Relaxed structures from a DFT study of Mn on Si's site in SiGe (F-43m)

They can include metastable forms and reference structures, such as a clean host or a free molecule. Learned potentials proposed many of the starting structures, and made any amorphous part.

A periodic cell (Ge128MnSi127, net moment 3 μB), relaxed in r2SCAN:
256
Lattice="-11.0934 11.0934 11.0934 11.0934 -11.0934 11.0934 11.0934 11.0934 -11.0934" pbc="T T T"
Ge 11.087 11.094 -8.323
Si 12.475 9.707 -6.938
Si 9.7 12.483 -6.938
Ge 13.864 5.558 -5.557
Ge 11.085 8.321 -5.554
Ge 8.303 11.094 -5.563
Ge 5.547 13.898 -5.529
Si 9.705 4.161 -4.16
Si 15.255 4.18 -4.173
Si 6.927 6.935 -4.17
Si 12.475 6.939 -4.166
Si 9.694 9.706 -4.171
Si 6.927 12.483 -4.166
Si 4.157 15.273 -4.147
Ge 2.77 2.762 -2.763
Ge 8.321 2.773 -2.772
Ge 13.865 2.805 -2.791
Ge 5.545 5.546 -2.777
Ge 11.088 5.556 -2.777
Ge 8.312 8.321 -2.781
Ge 5.543 11.094 -2.779
Ge 11.084 11.091 -2.781
Ge 8.318 13.866 -2.776
Si 4.16 1.381 -1.379
Si 9.712 1.39 -1.381
Si 15.249 1.429 -1.401
Si 20.789 1.385 -1.381
Si 1.385 4.159 -1.387
Si 6.933 4.162 -1.387
Si 12.476 4.174 -1.389
Si 4.159 6.932 -1.39
Si 9.7 6.939 -1.39
Si 1.391 9.707 -1.391
Si 6.928 9.707 -1.391
Si 12.474 9.706 -1.392
Si 4.16 12.482 -1.39
Si 9.7 12.474 -1.39
Si 1.386 15.252 -1.387
Si 1.381 20.8 -1.382
Ge 2.77 -0.002 0.004
Ge 8.325 0.001 0.003
Ge 19.396 0.001 0.009
Ge 13.871 0.094 0.006
Ge 5.547 2.774 0.001
Ge 11.075 2.805 -0.001
Ge 16.644 2.798 -0.005
Ge 2.773 5.546 -0.001
Ge 8.309 5.558 -0.002
Ge 13.865 5.557 -0.001
Ge 0.005 8.323 -0.002
Ge 5.542 8.322 -0.003
Ge 11.088 8.323 -0.002
Ge 2.777 11.092 -0.003
Ge 8.313 11.09 -0.002
Ge 0.009 13.855 -0.002
Ge 5.545 13.867 -0.001
Ge 2.772 16.64 0.001
Si 4.159 -1.387 1.387
Si 9.714 -1.387 1.387
Mn 15.252 -1.387 1.387
Si 20.79 -1.387 1.387
Si 1.383 1.388 1.387
Si 6.936 1.388 1.386
Si 12.464 1.429 1.384
Si 18.041 1.429 1.39
Si -1.374 4.18 1.384
Si 4.159 4.16 1.387
Si 9.692 4.18 1.389
Si 15.252 4.175 1.387
Si 1.393 6.939 1.386
Si 6.925 6.939 1.388
Si 12.476 6.94 1.386
Si -1.382 9.707 1.387
Si 4.159 9.707 1.387
Si 9.701 9.707 1.387
Si 1.393 12.474 1.388
Si 6.925 12.474 1.386
Si -1.374 15.233 1.389
Si 4.159 15.253 1.387
Si 1.383 18.025 1.386
Ge 5.549 -0.002 2.769
Ge 11.109 0.001 2.764
Ge 16.634 0.094 2.768
Ge -2.757 2.805 2.775
Ge 2.772 2.774 2.773
Ge 8.323 2.775 2.773
Ge 13.861 2.798 2.778
Ge 5.545 5.546 2.775
Ge 0.009 5.558 2.776
Ge 11.087 5.558 2.776
Ge -2.769 8.323 2.776
Ge 2.777 8.322 2.776
Ge 8.313 8.323 2.776
Ge 0.005 11.09 2.776
Ge 5.542 11.092 2.776
Ge 11.088 11.09 2.776
Ge -2.769 13.855 2.776
Ge 2.773 13.867 2.775
Ge 8.309 13.855 2.776
Ge -0.005 16.639 2.773
Si 12.514 -1.399 4.125
Si 17.991 -1.375 4.125
Si 4.16 -4.154 4.153
Si 6.937 -1.387 4.155
Si 4.158 1.381 4.153
Si 9.716 1.385 4.154
Si 15.255 1.429 4.175
Si -4.158 4.174 4.163
Si 1.386 4.162 4.161
Si 6.933 4.159 4.16
Si 12.475 4.177 4.164
Si -1.382 6.939 4.164
Si 4.16 6.932 4.164
Si 9.7 6.939 4.164
Si -4.156 9.706 4.165
Si 1.391 9.707 4.165
Si 6.928 9.707 4.165
Si 12.474 9.707 4.165
Si -1.382 12.474 4.164
Si 4.159 12.482 4.164
Si 9.7 12.474 4.164
Si -4.157 15.237 4.164
Si 1.385 15.255 4.16
Si 6.933 15.252 4.161
Si -1.398 18.029 4.154
Ge 8.321 -5.546 5.546
Ge 5.548 -2.77 5.541
Ge 11.109 -2.774 5.531
Ge 16.63 -2.774 5.53
Ge 2.77 -0.003 5.541
Ge 8.326 -0.001 5.54
Ge 13.875 0.001 5.53
Ge -0.003 2.773 5.546
Ge 5.548 2.762 5.537
Ge 11.096 2.776 5.544
Ge 8.318 5.547 5.549
Ge 0 13.866 5.549
Ge -2.777 16.638 5.544
Ge 2.773 5.546 5.551
Ge -2.77 5.556 5.551
Ge 13.864 5.558 5.552
Ge -5.545 8.323 5.552
Ge 0.006 8.321 5.554
Ge 5.543 8.319 5.553
Ge 11.084 8.322 5.555
Ge -2.766 11.091 5.555
Ge 2.775 11.094 5.553
Ge 8.312 11.092 5.554
Ge -5.546 13.855 5.552
Ge 5.545 13.868 5.551
Si 9.705 -6.935 6.934
Si 6.936 -4.154 6.928
Si 12.484 -4.163 6.928
Si 4.159 -1.387 6.928
Si 9.717 -1.386 6.922
Si 15.252 -1.387 6.925
Si 1.382 1.381 6.928
Si 6.936 1.381 6.928
Si 12.485 1.385 6.923
Si 4.157 4.14 6.92
Si -1.387 4.161 6.934
Si 9.706 4.159 6.933
Si -4.157 6.939 6.939
Si 1.392 6.935 6.944
Si 6.927 6.93 6.939
Si 12.475 6.939 6.939
Si -6.934 9.707 6.939
Si -1.376 9.706 6.945
Si 4.159 9.707 6.942
Si 9.694 9.707 6.945
Si -4.157 12.474 6.939
Si 1.391 12.483 6.939
Si 6.926 12.478 6.944
Si -6.932 15.233 6.947
Ge 8.316 -8.318 8.323
Ge 5.548 -5.535 8.315
Ge 11.094 -5.546 8.318
Ge 2.77 -2.77 8.315
Ge 8.327 -2.771 8.312
Ge 13.869 -2.774 8.314
Ge 5.548 -0.003 8.315
Ge 11.1 -0.001 8.313
Ge 2.77 2.762 8.315
Ge 8.323 2.764 8.316
Ge 13.866 2.774 8.316
Ge 0.002 5.545 8.323
Ge 5.547 5.515 8.303
Ge 11.09 5.547 8.321
Ge -5.546 5.558 8.33
Ge -8.323 8.323 8.326
Ge -2.767 8.321 8.327
Ge 2.782 8.319 8.337
Ge 8.303 8.32 8.336
Ge -5.546 11.09 8.326
Ge 0.015 11.094 8.336
Ge 5.536 11.094 8.337
Ge 11.085 11.092 8.327
Si 6.937 -6.917 9.703
Si 4.159 -4.153 9.703
Si 9.712 -4.154 9.703
Si 6.938 -1.386 9.702
Si 4.159 1.38 9.703
Si 9.712 1.381 9.703
Si 1.382 4.143 9.703
Si 6.935 4.146 9.704
Si -4.16 4.161 9.707
Si -6.935 6.939 9.714
Si -1.377 6.935 9.713
Si 4.162 6.891 9.692
Si 9.7 6.93 9.712
Si -4.156 9.707 9.712
Si 1.421 9.719 9.742
Si 6.898 9.694 9.742
Ge 11.089 -8.319 11.094
Ge 8.325 -5.535 11.091
Ge 5.548 -2.771 11.091
Ge 2.77 -0.003 11.091
Ge 8.324 -0.003 11.091
Ge -0.006 2.762 11.091
Ge 5.547 2.763 11.092
Ge -2.77 5.546 11.094
Ge 2.768 5.522 11.089
Ge 8.337 5.515 11.093
Ge 5.541 8.226 11.099
Ge -5.545 8.322 11.098
Ge 0.016 8.319 11.103
Ge 11.087 8.319 11.096
Si 6.936 -4.153 12.481
Si 4.159 -1.387 12.48
Si 1.382 1.38 12.481
Si 6.936 1.38 12.48
Si -1.401 4.14 12.478
Si 4.159 4.145 12.48
Si -4.158 6.932 12.481
Si 1.371 6.891 12.483
Si 6.948 6.891 12.477
Ge 5.547 -5.536 13.868
Ge 2.77 -2.771 13.87
Ge 5.548 -0.003 13.87
Ge 2.771 2.763 13.868
Ge -5.547 5.546 13.866
Ge -0.018 5.515 13.868
Ge 5.551 5.522 13.872
Ge 2.778 8.226 13.862
Ge -8.324 8.322 13.863
Ge -2.769 8.319 13.864
Ge 8.303 8.319 13.858
Si -1.382 6.93 15.248
Si 4.159 -4.153 15.257
Si 4.159 1.38 15.257
Si 1.383 4.146 15.256
Si 4.156 6.891 15.268
Ge 2.77 -0.003 16.645
Ge -0.005 2.764 16.644
Ge 2.771 5.515 16.658
Si 1.382 1.381 18.033

A periodic cell (Ge128MnSi127, charge -1, net moment 4 μB), relaxed in r2SCAN:
256
Lattice="-11.0934 11.0934 11.0934 11.0934 -11.0934 11.0934 11.0934 11.0934 -11.0934" pbc="T T T"
Si 9.707 6.936 -6.938
Si 6.93 9.71 -6.93
Ge 13.861 5.554 -5.552
Ge 5.544 8.323 -5.541
Ge 11.092 8.322 -5.548
Ge 8.322 11.095 -5.548
Ge 5.54 13.865 -5.533
Si 6.935 6.931 -4.162
Si 12.482 6.939 -4.161
Si 9.708 9.707 -4.161
Si 6.938 12.478 -4.159
Si 4.159 9.707 -4.147
Si 4.148 15.243 -4.136
Ge 2.772 2.773 -2.772
Ge 5.548 5.542 -2.775
Ge 11.094 5.541 -2.787
Ge 16.637 5.545 -2.779
Ge 2.768 8.313 -2.768
Ge 8.324 8.318 -2.775
Ge 5.553 11.098 -2.768
Ge 5.545 16.639 -2.767
Ge 2.764 13.858 -2.733
Si 4.159 1.387 -1.385
Si 1.387 4.16 -1.385
Si 6.941 4.155 -1.393
Si 12.48 4.156 -1.396
Si 18.023 4.158 -1.39
Si 4.166 6.929 -1.386
Si 9.711 6.925 -1.393
Si 15.25 6.931 -1.39
Si 1.412 9.708 -1.358
Si 6.938 9.7 -1.386
Si 4.159 12.455 -1.358
Si 1.361 15.252 -1.357
Ge 2.773 0 0.002
Ge 8.324 0.003 -0.004
Ge 13.86 0.006 -0.005
Ge 19.407 0.001 -0.002
Ge -0.001 2.774 0.002
Ge 5.551 2.772 -0.002
Ge 11.099 2.768 -0.005
Ge 16.634 2.771 -0.004
Ge 2.775 5.546 0.001
Ge 8.339 5.527 -0.003
Ge 13.863 5.542 -0.004
Ge -0.005 8.32 0.005
Ge 5.586 8.28 0.002
Ge 11.094 8.315 -0.002
Ge 2.829 11.037 0.042
Ge 8.32 11.092 0.001
Ge 5.546 13.872 0.005
Ge 2.777 16.64 0.005
Ge -0.003 19.415 0.001
Si 4.163 -1.385 1.388
Si 9.719 -1.374 1.386
Si 15.24 -1.374 1.387
Si 20.795 -1.385 1.385
Si 1.386 1.387 1.387
Si 6.938 1.387 1.387
Si 12.479 1.387 1.387
Si 18.021 1.387 1.387
Si 9.719 4.148 1.387
Si 15.24 4.148 1.386
Si 4.163 4.159 1.385
Si 1.386 6.933 1.387
Si 6.961 6.905 1.387
Si 12.479 6.929 1.387
Si 4.208 9.658 1.373
Si 9.707 9.703 1.385
Mn 1.386 12.48 1.387
Si 6.933 12.48 1.387
Si 4.208 15.302 1.4
Si 1.386 18.028 1.387
Ge -0.058 11.038 2.731
Ge 2.829 13.924 2.731
Ge 2.775 -2.772 2.772
Ge 8.339 -2.753 2.776
Ge 13.863 -2.768 2.777
Ge 19.407 -2.769 2.775
Ge -0.001 0 2.772
Ge 5.551 0.002 2.775
Ge 11.099 0.006 2.779
Ge 16.634 0.003 2.777
Ge 2.773 2.774 2.772
Ge 8.324 2.771 2.777
Ge 13.86 2.768 2.779
Ge 19.408 2.772 2.775
Ge -0.003 5.546 2.772
Ge 5.551 5.543 2.775
Ge 11.095 5.542 2.777
Ge 16.619 5.527 2.776
Ge 2.777 8.32 2.769
Ge 8.324 8.315 2.775
Ge 13.865 8.315 2.776
Ge 5.546 11.089 2.769
Ge -0.005 16.64 2.769
Si 1.36 9.708 4.131
Si -1.387 12.455 4.132
Si 4.158 12.506 4.131
Si 1.412 15.253 4.131
Si 4.166 -4.155 4.16
Si 9.711 -4.151 4.166
Si 15.25 -4.157 4.163
Si 1.387 -1.386 4.158
Si 6.941 -1.381 4.166
Si 12.48 -1.383 4.17
Si -1.387 1.387 4.158
Si 4.159 1.387 4.158
Si 9.71 1.388 4.17
Si 15.249 1.386 4.17
Si 1.385 4.16 4.158
Si 6.935 4.158 4.163
Si 12.478 4.156 4.17
Si 18.018 4.155 4.166
Si -1.394 6.929 4.16
Si 4.158 6.932 4.156
Si 9.709 6.931 4.163
Si 15.247 6.925 4.167
Si 6.935 9.709 4.156
Ge 8.324 -5.544 5.549
Ge 5.549 -2.769 5.549
Ge 2.772 0.001 5.546
Ge 0 2.773 5.546
Ge 5.544 2.772 5.546
Ge -2.777 5.543 5.549
Ge 2.773 5.545 5.545
Ge 0.004 8.314 5.541
Ge 5.545 8.322 5.541
Ge 11.094 8.323 5.546
Ge -2.781 11.098 5.541
Ge 2.764 11.102 5.506
Ge 8.321 11.093 5.545
Ge 0.008 13.858 5.506
Ge 5.553 13.862 5.541
Ge -2.773 16.639 5.541
Ge 11.094 -2.767 5.56
Ge 8.326 0.002 5.56
Ge 13.864 0.002 5.562
Ge 11.094 2.772 5.562
Ge 8.321 5.545 5.553
Ge 13.864 5.541 5.56
Si 9.708 -6.933 6.935
Si 6.935 -4.157 6.935
Si 12.482 -4.165 6.935
Si 4.159 -1.384 6.935
Si 1.386 1.387 6.933
Si 6.927 1.389 6.935
Si -1.387 4.158 6.934
Si 4.157 4.16 6.932
Si 9.706 4.16 6.947
Si -4.164 6.931 6.935
Si 1.383 6.929 6.932
Si 6.93 6.936 6.932
Si 12.477 6.938 6.935
Si -6.936 9.707 6.935
Si -1.387 9.707 6.92
Si 4.148 9.718 6.909
Si 9.706 9.709 6.932
Si -4.166 12.478 6.932
Si 1.386 12.48 6.911
Si 6.938 12.483 6.932
Si -1.377 15.243 6.909
Si -6.934 15.251 6.932
Si 4.159 15.254 6.92
Si 9.717 -1.376 6.958
Si 12.479 1.387 6.956
Ge 8.322 -8.321 8.321
Ge 11.092 -5.548 8.322
Ge 2.771 -2.771 8.321
Ge 8.32 -2.772 8.326
Ge 0 0.001 8.321
Ge 5.544 0 8.322
Ge -2.772 2.774 8.322
Ge 2.772 2.773 8.321
Ge 8.312 2.769 8.326
Ge 0.001 5.545 8.321
Ge 5.541 5.55 8.318
Ge 11.097 5.554 8.326
Ge -8.32 8.322 8.322
Ge -2.772 8.323 8.314
Ge 2.771 8.327 8.307
Ge 8.317 8.325 8.318
Ge -5.55 11.095 8.321
Ge 0.001 11.095 8.305
Ge 5.54 11.095 8.307
Ge -2.768 13.865 8.307
Ge 2.771 13.865 8.305
Ge 11.101 0.009 8.361
Si 9.707 -9.706 9.709
Si 9.707 -4.162 9.711
Si 1.386 -1.386 9.709
Si 6.93 -1.385 9.711
Si -1.387 1.386 9.709
Si 4.159 1.388 9.709
Si 9.707 1.412 9.736
Si -4.159 4.159 9.711
Si 1.386 4.16 9.709
Si 6.928 4.167 9.707
Si -6.936 6.936 9.711
Si -1.385 6.937 9.704
Si 4.154 6.942 9.7
Si 9.699 6.938 9.707
Si -9.708 9.707 9.709
Si -4.158 9.71 9.704
Si 1.385 9.711 9.697
Si 6.924 9.712 9.7
Si -1.384 12.479 9.697
Si 4.155 12.481 9.697
Ge 8.314 -5.551 11.092
Ge 5.541 -2.779 11.092
Ge 2.773 0 11.095
Ge 8.319 -0.005 11.098
Ge -0.001 2.774 11.095
Ge 5.545 2.776 11.095
Ge 11.036 2.83 11.136
Ge -2.77 5.553 11.092
Ge 2.771 5.552 11.091
Ge 8.279 5.587 11.096
Ge -5.542 8.325 11.092
Ge 0.002 8.325 11.09
Ge 5.526 8.34 11.091
Si 9.702 -6.934 12.482
Si 6.904 -4.189 12.48
Si 4.158 -1.391 12.482
Si 9.657 -1.435 12.494
Si 1.386 1.387 12.48
Si 6.932 1.387 12.48
Si -1.386 4.164 12.482
Si 4.158 4.165 12.479
Si 9.657 4.209 12.467
Si 1.386 6.939 12.48
Si -4.132 6.962 12.48
Si 6.904 6.962 12.48
Ge 8.279 -2.813 13.865
Ge -0.001 0 13.865
Ge 5.545 -0.002 13.866
Ge -2.773 2.776 13.865
Ge 2.773 2.774 13.865
Ge 8.319 2.778 13.862
Ge -5.507 5.587 13.864
Ge 0 5.552 13.869
Ge 5.541 5.552 13.868
Si 6.93 4.159 15.249
Si 1.386 -1.386 15.252
Si 6.928 -1.393 15.253
Si -1.387 1.388 15.252
Si 4.159 1.386 15.252
Si -4.156 4.167 15.253
Si 1.386 4.16 15.252
Ge 5.541 -2.776 16.642
Ge 2.772 0.001 16.639
Ge 0 2.773 16.639
Ge 5.544 2.774 16.638
Ge 2.771 5.545 16.639
Si 1.386 1.387 18.027
Ge 0 0.001 19.414

A periodic cell (Ge128MnSi127, charge -2, net moment 5 μB), relaxed in r2SCAN:
256
Lattice="-11.0934 11.0934 11.0934 11.0934 -11.0934 11.0934 11.0934 11.0934 -11.0934" pbc="T T T"
Si 6.937 9.704 -6.935
Si 12.481 9.702 -6.934
Si 6.929 15.251 -6.93
Ge 8.331 11.094 -5.558
Ge 13.857 5.565 -5.528
Ge 5.547 8.319 -5.547
Ge 11.093 8.315 -5.548
Ge 5.545 13.867 -5.542
Si 15.257 4.164 -4.163
Si 6.937 6.929 -4.164
Si 4.163 9.703 -4.156
Si 9.709 9.704 -4.164
Si 6.948 12.475 -4.175
Si 12.484 6.949 -4.144
Si 4.149 15.243 -4.147
Ge 2.772 2.775 -2.772
Ge 5.547 5.546 -2.774
Ge 11.093 5.545 -2.778
Ge 8.32 8.319 -2.774
Ge 5.564 11.103 -2.791
Ge 8.315 13.867 -2.771
Ge 5.542 16.636 -2.769
Ge 2.773 19.409 -2.771
Ge 2.768 13.862 -2.749
Si 4.151 1.386 -1.378
Si 1.388 4.165 -1.385
Si 6.937 4.158 -1.389
Si 12.481 4.159 -1.391
Si 4.163 6.937 -1.39
Si 9.709 6.929 -1.389
Si 1.424 9.701 -1.392
Si 6.93 9.703 -1.39
Si 4.165 12.442 -1.392
Si 9.701 12.478 -1.385
Si 6.92 15.243 -1.376
Si 4.149 18.014 -1.376
Si 1.384 20.795 -1.385
Ge 2.769 -0.003 0.004
Ge 8.32 0 -0.001
Ge 13.862 0.004 -0.003
Ge 19.413 -0.002 0.001
Ge 0.003 2.776 0.004
Ge 5.546 2.775 0.001
Ge 11.097 2.769 -0.003
Ge 16.639 2.773 -0.001
Ge 8.331 5.535 0.001
Ge 13.866 5.546 -0.001
Ge 2.772 5.555 0.001
Ge 0.004 8.344 0.005
Ge 5.564 8.302 0.009
Ge 11.091 8.321 0.001
Ge 2.795 11.071 -0.022
Ge 8.311 11.094 0.001
Ge 5.522 13.862 0.005
Ge 2.768 16.616 0.005
Ge 0 19.405 0.001
Si 4.165 9.701 1.349
Si 9.714 -1.379 1.387
Si 15.245 -1.379 1.387
Si 1.386 1.387 1.387
Si 6.933 1.387 1.387
Si 12.48 1.387 1.387
Si 18.026 1.387 1.387
Si -1.386 4.165 1.389
Si 4.159 4.165 1.385
Si 9.714 4.152 1.387
Si 15.245 4.152 1.387
Si 1.386 6.947 1.387
Si 6.948 6.918 1.382
Si 12.48 6.933 1.387
Si -1.393 9.701 1.425
Si 9.701 9.708 1.385
Mn 1.386 12.48 1.387
Si 6.92 12.48 1.387
Si 4.165 15.259 1.425
Si 1.386 18.014 1.387
Si -1.386 20.795 1.385
Ge 8.331 -2.761 2.773
Ge 13.866 -2.773 2.775
Ge 0.003 -0.003 2.77
Ge 5.546 -0.002 2.773
Ge 11.097 0.004 2.777
Ge 16.639 0 2.775
Ge -2.773 2.775 2.773
Ge 2.769 2.776 2.77
Ge 8.32 2.773 2.775
Ge 13.862 2.769 2.777
Ge 11.093 5.546 2.775
Ge 16.628 5.535 2.773
Ge 0 5.555 2.773
Ge 5.545 5.551 2.774
Ge 2.768 8.344 2.769
Ge 8.315 8.322 2.774
Ge -0.023 11.071 2.796
Ge 5.522 11.098 2.769
Ge -2.75 13.862 2.769
Ge 2.796 13.889 2.796
Ge 8.311 13.866 2.773
Ge 0.004 16.616 2.769
Ge -2.772 19.409 2.774
Ge 2.772 19.405 2.773
Si 4.163 -4.163 4.164
Si 9.709 -4.156 4.163
Si 6.937 -1.384 4.163
Si 12.481 -1.386 4.165
Si -1.379 1.386 4.152
Si 4.151 1.387 4.152
Si 9.707 1.389 4.165
Si 15.252 1.385 4.165
Si 1.384 4.165 4.159
Si 6.929 4.163 4.158
Si 12.478 4.159 4.165
Si -1.391 6.937 4.164
Si 4.149 6.946 4.15
Si 9.704 6.937 4.158
Si 15.25 6.929 4.163
Si -4.157 9.703 4.164
Si 1.348 9.701 4.166
Si 6.92 9.717 4.15
Si -1.393 12.442 4.166
Si 4.165 12.518 4.166
Si 9.701 12.482 4.159
Si -4.148 15.243 4.15
Si 1.424 15.259 4.166
Si -1.377 18.014 4.15
Ge 8.32 -5.546 5.548
Ge 5.547 -2.772 5.548
Ge 2.772 -0.002 5.547
Ge 0 2.775 5.547
Ge 5.534 2.773 5.535
Ge -2.774 5.546 5.548
Ge 8.319 5.547 5.546
Ge 2.773 5.551 5.546
Ge -5.548 8.319 5.548
Ge 5.542 8.324 5.543
Ge 11.094 8.332 5.535
Ge 2.768 11.098 5.523
Ge 8.315 11.093 5.546
Ge -5.542 13.867 5.546
Ge 0.004 13.862 5.523
Ge -2.769 16.636 5.543
Ge 11.093 -2.772 5.552
Ge 8.321 0 5.552
Ge 13.866 0 5.555
Ge 11.093 2.773 5.555
Ge 13.866 5.545 5.552
Ge 0.009 8.302 5.565
Ge -2.792 11.102 5.565
Ge 5.564 13.858 5.565
Si 9.709 -6.931 6.938
Si 6.937 -4.156 6.938
Si 12.484 -4.176 6.918
Si 4.162 -1.384 6.938
Si 9.716 -1.377 6.946
Si 1.386 1.387 6.934
Si 6.917 1.392 6.918
Si 12.48 1.387 6.947
Si -1.39 4.158 6.938
Si 4.157 4.163 6.93
Si 9.702 4.164 6.937
Si -4.165 6.929 6.938
Si 1.381 6.918 6.949
Si 6.929 6.938 6.93
Si 12.475 6.949 6.918
Si -6.936 9.704 6.938
Si -1.391 9.703 6.93
Si 4.149 9.717 6.921
Si 9.704 9.709 6.93
Si -4.176 12.475 6.949
Si 1.386 12.48 6.921
Si 6.948 12.485 6.949
Si -1.377 15.243 6.921
Si -6.931 15.251 6.93
Ge 8.331 -8.321 8.332
Ge 5.547 -5.546 8.321
Ge 11.093 -5.542 8.322
Ge 2.772 -2.761 8.332
Ge 8.324 -2.769 8.325
Ge 13.857 -2.792 8.302
Ge -0.002 0 8.321
Ge 5.551 0 8.322
Ge 11.098 0.005 8.345
Ge 2.774 2.773 8.321
Ge 8.301 2.764 8.302
Ge 0 5.535 8.332
Ge 5.545 5.547 8.32
Ge 11.102 5.565 8.302
Ge -2.774 8.319 8.321
Ge 2.773 8.322 8.316
Ge 8.319 8.321 8.32
Ge -5.559 11.094 8.332
Ge 0 11.094 8.312
Ge 5.545 11.093 8.316
Ge -2.772 13.867 8.316
Ge 2.772 13.866 8.312
Si 9.714 -9.706 9.715
Si 6.937 -6.931 9.709
Si 4.162 -4.156 9.709
Si 9.716 -4.148 9.717
Si 1.386 -1.379 9.715
Si 6.945 -1.377 9.717
Si 4.164 1.389 9.708
Si 9.7 1.425 9.701
Si 1.386 4.152 9.715
Si 6.936 4.164 9.703
Si 12.441 4.166 9.701
Si -1.39 6.929 9.709
Si 4.157 6.937 9.704
Si 9.702 6.93 9.703
Si -4.164 9.704 9.709
Si 1.384 9.708 9.702
Si 6.929 9.709 9.704
Si -1.386 12.478 9.702
Si 4.159 12.482 9.702
Ge 8.321 -5.542 11.094
Ge 5.551 -2.772 11.094
Ge 2.776 0.004 11.098
Ge 8.344 0.005 11.099
Ge -0.004 2.769 11.098
Ge 5.554 2.773 11.094
Ge 11.07 2.796 11.071
Ge -2.779 5.545 11.094
Ge 2.774 5.546 11.094
Ge 8.301 5.565 11.103
Ge -5.549 8.315 11.094
Ge 0 8.321 11.092
Ge 5.534 8.332 11.094
Si 9.7 4.166 12.442
Si 6.917 -4.176 12.485
Si 4.164 -1.386 12.482
Si 1.386 1.387 12.48
Si 6.946 1.387 12.48
Si -1.392 4.159 12.482
Si 4.164 4.159 12.479
Si -4.145 6.949 12.485
Si 1.386 6.933 12.48
Si 6.917 6.949 12.475
Si -6.935 9.702 12.482
Ge 2.774 -2.773 13.867
Ge 8.301 -2.792 13.858
Ge -0.004 0.004 13.863
Ge 5.554 0 13.867
Ge 2.776 2.769 13.863
Ge -0.002 5.546 13.867
Ge 5.551 5.545 13.867
Ge -5.529 5.565 13.858
Si 1.386 -1.379 15.246
Si 1.387 4.152 15.246
Si 4.164 1.385 15.253
Si -4.164 4.164 15.258
Si 4.162 6.929 15.251
Ge 2.774 0 16.64
Ge -0.002 2.773 16.64
Ge 2.772 5.535 16.629
Si 1.386 1.387 18.027
Ge 0 -0.002 19.414
